Relaxed surfaces of AlPd5Te2 (I4/mmm)

Miller indices refer to the conventional cell with roughly a = 4.0 Å, c = 18.0 Å. A slab's termination, or an adsorbate's site, needn't be the most stable one. Unless it was free, the lattice is the bulk crystal's, which may come from another functional.

A (001) slab (2 Al, 10 Pd and 4 Te atoms), relaxed in r2SCAN:
16
Lattice="3.9627 0 0 0 3.9627 0 0 0 31.388" pbc="T T F"
Te 0 0 7.158
Pd 1.981 0 8.921
Pd 0 1.981 8.921
Al 0 0 10.839
Pd 1.981 1.981 10.827
Pd 1.981 0 12.729
Pd 0 1.981 12.729
Te 0 0 14.53
Te 1.981 1.981 16.858
Pd 1.981 0 18.659
Pd 0 1.981 18.659
Al 1.981 1.981 20.549
Pd 0 0 20.561
Pd 1.981 0 22.467
Pd 0 1.981 22.467
Te 1.981 1.981 24.23
